Relaxed surfaces of In2S3 (I41/amd)

Miller indices refer to the conventional cell with roughly a = 7.7 Å, c = 32.6 Å. A slab's termination, or an adsorbate's site, needn't be the most stable one. Unless it was free, the lattice is the bulk crystal's, which may come from another functional.

A (001) slab (16 In and 24 S atoms), relaxed in r2SCAN:
40
Lattice="7.6746 0 0 0 7.6746 0 0 0 28.201" pbc="T T F"
S 1.71 1.919 7.003
S 5.964 1.919 7.003
S 1.742 5.756 7.446
S 5.933 5.756 7.446
In 0 0.012 7.57
In 0 3.825 7.57
In 3.837 1.919 8.336
S 3.837 3.85 9.979
In 1.985 5.756 9.978
In 5.69 5.756 9.978
S 3.837 7.662 9.979
S 0 3.922 10.109
S 0 7.59 10.109
In 0 1.919 11.553
S 2.025 5.756 12.528
S 5.65 5.756 12.528
In 3.837 3.966 12.668
In 3.837 7.546 12.668
S 2.093 1.919 12.877
S 5.581 1.919 12.877
S 3.837 0.175 15.324
S 3.837 3.663 15.324
In 1.79 1.919 15.533
In 5.885 1.919 15.533
S 0 0.106 15.673
S 0 3.731 15.673
In 3.837 5.756 16.648
S 1.834 5.756 18.092
S 5.841 5.756 18.092
In 0 0.066 18.223
S 1.906 1.919 18.222
S 5.768 1.919 18.222
In 0 3.771 18.223
In 3.837 1.919 19.865
In 1.931 5.756 20.631
In 5.744 5.756 20.631
S 0 4.014 20.755
S 0 7.498 20.755
S 3.837 4.046 21.198
S 3.837 7.466 21.198
